Relaxed structures: amorphous Fe62Co20B13Y5

A learned potential made each cell by melting and quenching, and DFT then relaxed it at 0 K.

A cell of the glass, with its volume free (13 B, 20 Co, 62 Fe and 5 Y atoms), relaxed in r2SCAN:
100
Lattice="10.5773 0 0 0 10.5773 0 0 0 10.5773" pbc="T T T"
Co 5.12 9.479 0.075
Co 7.007 3.217 0.196
Fe 8.84 1.138 0.308
B 4.774 6.046 0.256
Fe 3.138 2.218 0.371
Fe 9.625 3.361 0.403
Co 4.516 4.058 0.454
Fe 3.308 7.749 0.517
Fe 1.155 9.423 0.512
Co 0.843 1.577 0.747
B 8.179 4.922 0.699
Co 1.273 6.645 1.005
Fe 3.23 10.468 1.125
Co 1.541 4.076 1.2
Fe 5.734 7.583 1.236
Fe 5.192 1.455 1.316
Fe 7.535 9.378 1.296
Fe 9.991 7.948 1.62
Co 10.022 5.35 1.668
Fe 6.115 5.047 1.849
Fe 7.956 6.778 2.019
Fe 9.803 10.453 1.961
B 4.204 8.752 2.094
B 1.973 2.39 2.348
Co 5.658 10.062 2.536
Co 3.765 3.184 2.562
Y 3.52 5.891 2.629
Fe 10.425 2.598 2.691
Co 8.102 4.345 2.681
Fe 2.116 8.516 2.675
Co 1.419 0.392 2.777
Y 7.534 1.632 2.887
Fe 0.767 6.553 3.385
Co 10.482 8.949 3.616
Co 3.651 10.108 3.688
Fe 1.715 4.087 3.776
Co 10.071 4.596 3.861
Fe 8.152 9.4 3.851
Fe 4.727 1.707 3.987
Y 5.663 7.692 4.175
Fe 10.169 0.783 4.312
Fe 5.889 4.255 4.337
B 3.754 3.73 4.486
Fe 2.256 1.861 4.568
Co 8.168 3.488 4.866
B 0.73 7.902 5.045
Fe 1.62 9.934 5.031
Fe 5.973 10.361 5.018
Y 8.775 6.584 5.173
Fe 2.865 7.869 5.2
Fe 3.632 5.59 5.59
B 3.93 9.65 5.561
Fe 8.229 0.565 5.735
Fe 6.412 2.167 5.726
B 2.493 3.728 5.724
Fe 1.255 5.922 5.736
Fe 9.745 9.324 5.913
Y 10.545 3.455 6.304
Fe 4.304 1.009 6.485
Fe 4.6 3.61 6.481
Fe 7.31 8.789 6.498
Fe 0.311 0.683 6.749
Fe 5.585 6.338 6.701
Co 7.121 4.425 6.798
Fe 0.861 7.979 7.048
Co 2.283 2.026 7.144
Co 4.893 8.916 7.192
Fe 2.595 9.948 7.157
Fe 8.326 2.351 7.264
Fe 6.425 0.232 7.487
Fe 3.072 7.144 7.507
Fe 2.285 4.54 7.569
B 4.108 5.342 7.779
Fe 9.842 5.93 7.801
B 1.291 6.163 8.012
Fe 7.443 6.516 8.064
Fe 9.168 8.189 8.052
Fe 8.655 0.07 8.33
Fe 6.224 2.468 8.274
Co 0.38 9.746 8.51
Fe 3.792 3.033 8.682
Fe 10.191 1.901 8.867
Fe 5.642 4.701 8.915
Fe 8.362 4.296 9.008
Fe 4.397 0.594 9.13
Fe 4.964 7.198 9.079
Fe 6.954 8.763 9.234
Fe 1.927 0.744 9.261
B 8.089 2.148 9.335
Fe 2.983 9.032 9.257
Fe 1.492 3.184 9.477
Fe 0.863 7.57 9.49
Fe 0.381 5.139 9.719
Fe 2.952 5.62 9.724
Co 6.691 0.688 10.126
B 5.219 2.408 10.068
B 10.502 0.247 10.151
Fe 9.094 6.705 10.164
Fe 9.264 9.202 10.292
Fe 6.838 6.079 10.354

A cell of the glass, with its volume free (13 B, 20 Co, 62 Fe and 5 Y atoms), relaxed in r2SCAN:
100
Lattice="10.5668 0 0 0 10.5668 0 0 0 10.5668" pbc="T T T"
Co 2.567 0.064 0.099
Fe 0.36 4.182 0.09
Y 3.319 6.672 0.098
Y 6.29 8.774 0.117
Y 3.06 3.05 0.344
Fe 8.348 4.079 0.335
Co 9.285 8.411 0.376
Co 5.989 5.57 0.531
Fe 0.399 6.641 0.501
Fe 1.033 9.047 0.728
Fe 6.07 3.091 0.891
Fe 0.611 1.213 1.009
Co 8.81 0.01 1.071
Fe 8.11 6.45 1.089
B 4.005 0.795 1.37
B 9.945 2.854 1.467
Fe 3.624 9.271 1.822
Fe 6.09 0.511 1.918
Fe 8.06 2.203 1.92
Fe 9.809 4.789 2.058
B 1.538 7.616 2.135
Fe 1.724 5.434 2.163
Fe 4.639 4.931 2.336
Fe 5.908 7.172 2.366
Co 7.959 8.545 2.481
Fe 4.589 2.444 2.645
Fe 1.066 3.143 2.575
Fe 2.225 0.823 2.721
Fe 7.131 4.593 2.737
Fe 9.94 7.095 2.688
Fe 10.295 9.538 2.657
B 1.875 9.166 2.938
B 4.3 0.301 2.98
Fe 10.021 1.301 3.226
Co 7.872 0.064 3.401
B 7.825 6.635 3.439
B 9.05 5.427 3.76
Fe 5.56 9.375 3.775
Fe 2.915 3.912 3.911
Co 9.253 3.385 4.01
Y 3.243 6.957 4.041
Fe 7.052 2.226 4.104
Fe 0.597 5.169 4.29
Fe 0.818 8.04 4.271
Fe 3.282 9.795 4.434
Fe 5.919 6.271 4.494
Fe 5.425 3.853 4.649
Fe 4.625 1.314 4.705
Fe 0.993 10.486 4.74
Fe 7.305 8.204 4.879
Fe 9.291 9.627 4.912
Fe 1.053 2.551 4.986
Co 9.357 6.875 5.149
Fe 7.746 5.003 5.269
Fe 6.872 0.217 5.571
Co 9.514 1.43 5.593
B 0.272 8.768 6.011
Co 2.589 1.046 6.06
Co 3.611 3.136 6.054
Fe 4.863 8.146 6.133
B 5.756 2.122 6.247
Co 1.953 4.825 6.217
Fe 4.387 5.58 6.202
Fe 7.705 2.773 6.325
Fe 10.019 4.172 6.272
Fe 0.814 6.843 6.471
Fe 2.368 9.047 6.539
Fe 4.631 10.548 6.719
Fe 6.93 6.62 6.845
B 8.433 10.421 6.914
Co 8.998 8.448 6.955
Co 5.842 4.149 7.164
Fe 0.18 10.373 7.231
B 7.886 4.563 7.308
Fe 9.218 6.145 7.532
Fe 2.975 6.939 7.581
Fe 6.7 9.038 7.564
Fe 9.105 1.561 7.941
Fe 6.653 0.854 7.978
Fe 4.328 2.179 8.027
Y 1.235 2.554 8.073
Co 3.389 4.644 8.146
Co 2.797 0.318 8.38
Fe 5.281 6.674 8.516
Fe 0.909 5.572 8.631
Fe 4.292 8.98 8.559
Fe 9.464 4.034 8.66
Fe 7.303 3.086 8.839
Fe 10.382 7.937 8.884
Co 8.017 7.564 9.048
Fe 1.941 8.75 8.966
Fe 8.612 9.957 9.023
Co 7.353 5.438 9.115
Co 5.179 4.217 9.455
B 5.626 2.25 9.581
Co 0.245 10.552 9.565
B 9.448 5.921 9.728
Fe 4.753 0.51 9.994
Fe 9.481 2.025 10.168
Fe 7.224 1.135 10.333

A cell of the glass, with its volume free (13 B, 20 Co, 62 Fe and 5 Y atoms), relaxed in r2SCAN:
100
Lattice="10.5712 0 0 0 10.5712 0 0 0 10.5712" pbc="T T T"
Co 2.799 6.725 0.098
Co 5.694 1.054 0.177
Fe 10.252 10.297 0.277
Co 1.034 3.333 0.393
Co 4.941 5.153 0.484
Fe 4.71 8.098 0.469
Co 3.869 2.531 0.556
Fe 0.552 7.986 0.794
Co 8.532 8.813 0.836
Fe 6.359 3.24 0.861
Fe 8.006 1.339 1.085
Fe 6.447 9.672 1.239
Y 9.137 4.315 1.481
Fe 2.627 4.52 1.52
Fe 6.846 7.032 1.519
Fe 3.965 10.52 1.493
Fe 10.528 1.751 1.774
Fe 1.388 10.34 1.939
B 6.323 5.138 2.082
Fe 9.374 7.096 2.144
Co 2.717 8.379 2.054
Fe 4.231 6.514 2.172
Fe 2.567 1.998 2.534
Co 9.21 10.355 2.542
Fe 4.675 3.871 2.607
Fe 1.414 6.304 2.56
Fe 5.087 8.726 3.025
Fe 6.988 3.516 3.103
Fe 7.705 8.58 3.337
Co 7.897 5.737 3.41
Fe 0.569 3.635 3.454
B 3.259 5.397 3.471
Fe 8.753 1.963 3.625
Y 5.83 0.973 3.661
B 2.774 3.782 3.657
Fe 2.985 10.201 3.765
Fe 0.452 0.995 3.94
Y 0.353 8.646 4.06
B 8.824 4.065 4.163
Fe 10.191 5.763 4.163
Fe 3.027 7.437 4.238
Y 5.694 6.291 4.599
Fe 4.4 3.254 4.968
Fe 1.918 2.536 5.099
Fe 8.908 10.291 5.06
B 1.964 0.362 5.26
Fe 4.406 9.101 5.345
Fe 6.697 9.314 5.323
Fe 7.108 3.519 5.354
Fe 2.677 5.074 5.41
Fe 9.835 2.813 5.583
Co 8.226 7.617 5.605
Co 8.624 5.176 6.003
Co 0.547 4.825 6.075
B 10.001 6.693 6.061
Fe 0.385 0.638 6.34
Fe 3.585 1.193 6.259
Fe 7.688 1.291 6.277
Fe 1.417 7.087 6.279
Co 2.184 9.278 6.437
Fe 3.827 6.911 6.657
Fe 10.085 8.667 6.842
Co 5.703 2.57 6.861
Fe 5.597 0.136 6.998
Fe 6.151 5.262 7.135
B 9.756 4.011 7.303
Fe 3.999 4.201 7.331
Fe 5.888 7.982 7.279
B 4.154 9.239 7.328
B 9.273 10.549 7.321
Fe 7.563 9.565 7.736
Co 9.393 1.924 7.842
Fe 7.778 3.614 7.786
Co 7.951 6.719 7.896
Y 1.467 2.853 8.041
Co 10.343 6.085 8.015
Fe 2.249 5.824 8.155
Fe 2.832 10.545 8.336
Fe 0.418 10.542 8.62
Fe 4.331 1.876 8.66
Fe 3.414 8.005 8.726
Fe 7.029 1.422 8.867
Fe 1.014 7.999 8.902
Fe 4.948 6.208 8.995
B 8.862 0.242 9.118
Fe 9.248 8.635 9.131
Co 5.686 3.66 9.189
Fe 9.568 4.293 9.302
Fe 5.195 9.797 9.261
Co 3.251 4.322 9.685
Fe 7.288 5.314 9.811
Fe 6.838 7.915 9.756
B 7.826 3.167 9.943
B 7.445 10.04 9.892
B 3.751 0.581 10.132
Fe 9.805 2.002 10.075
Fe 0.832 5.6 10.294
Co 9.195 6.662 10.332
Fe 2.451 9.397 10.438
Fe 1.811 1.203 10.548

A cell of the glass, with its volume free (13 B, 20 Co, 62 Fe and 5 Y atoms), relaxed in r2SCAN:
100
Lattice="10.5485 0 0 0 10.5485 0 0 0 10.5485" pbc="T T T"
B 1.37 5.831 0.127
Co 4.313 9.323 0.226
B 0.778 2.044 0.307
Fe 10.421 0.259 0.425
Fe 2.42 0.634 0.67
Co 6.786 9.888 0.742
Co 10.271 6.928 0.783
Fe 5.02 0.903 1.047
Fe 9.318 2.335 1.011
B 8.551 0.29 1.336
Co 7.851 4.17 1.403
Fe 2.824 4.935 1.537
Co 4.204 7.362 1.499
Fe 5.372 4.894 1.571
B 9.068 5.662 1.574
Fe 9.289 8.972 1.578
B 3.009 9.088 1.706
Co 3.443 2.607 1.751
B 5.508 2.793 1.945
Fe 7.253 1.669 2.005
Fe 1.839 7.09 1.98
Fe 1.139 1.988 2.382
Fe 0.155 4.575 2.356
Fe 0.998 9.493 2.38
Y 7.037 7.276 2.523
Fe 5.038 9.423 2.726
Fe 3.071 0.357 2.907
Fe 9.689 0.639 3.062
Fe 10.062 6.931 3.067
Fe 7.427 10.069 3.098
Co 9.018 2.938 3.369
Fe 4.411 3.812 3.468
Fe 8.284 5.223 3.542
Fe 3.968 6.201 3.458
Fe 5.248 1.383 3.59
Fe 6.712 3.437 3.572
Co 2.027 4.028 3.642
Fe 3.008 8.474 3.726
Fe 9.498 8.989 4.213
Co 1.276 0.15 4.492
Fe 1.619 6.198 4.451
Fe 0.267 2.356 4.624
B 5.959 10.261 4.586
Fe 2.979 2.198 4.728
Fe 10.218 4.831 4.728
Fe 7.769 1.307 4.801
Fe 5.894 5.457 4.774
Fe 5.537 8.263 4.887
B 10.18 7.101 5.048
Fe 1.148 8.479 5.213
Fe 8.187 6.907 5.336
Fe 3.766 10.361 5.263
Co 3.634 4.704 5.534
Fe 5.237 2.762 5.634
Fe 3.56 7.229 5.709
Fe 7.595 9.332 5.716
Co 9.852 0.206 5.889
Fe 1.375 3.951 6.198
Y 7.886 4.028 6.23
Fe 5.949 0.554 6.502
Fe 1.629 1.508 6.584
B 2.286 5.74 6.583
Fe 0.144 6.114 6.699
Fe 6.139 6.764 6.737
B 5.278 4.522 6.78
Fe 9.99 2.375 6.896
Fe 9.882 8.408 6.936
Co 1.631 9.808 7.096
Co 3.835 0.99 7.526
Fe 7.93 1.281 7.639
Fe 3.365 3.365 7.627
Fe 1.895 7.499 7.553
Fe 4.06 5.906 7.794
Y 4.4 8.877 7.798
Fe 8.307 6.766 7.866
Fe 5.811 2.706 8.072
B 1.163 3.131 8.123
Co 9.993 4.445 8.13
Fe 7.613 9.466 8.145
Fe 10.086 10.508 8.325
Fe 6.385 4.999 8.471
Fe 1.805 5.151 8.591
Fe 1.796 1.151 8.958
Fe 10.527 6.635 9.045
Fe 5.796 0.412 9.196
Co 10.181 2.188 9.211
Fe 8.118 3.419 9.3
B 3.657 0.188 9.553
Co 4.003 2.138 9.721
Co 8.977 8.387 9.744
Co 8.15 0.735 9.918
Fe 4.461 4.495 9.897
Y 6.198 7.386 9.91
Fe 3.219 6.553 10.023
Y 1.5 8.823 9.986
Co 8.443 5.758 10.088
Fe 2.087 3.41 10.206
Co 6.203 2.818 10.543
Fe 10.376 4.381 10.539
B 6.661 4.79 10.464
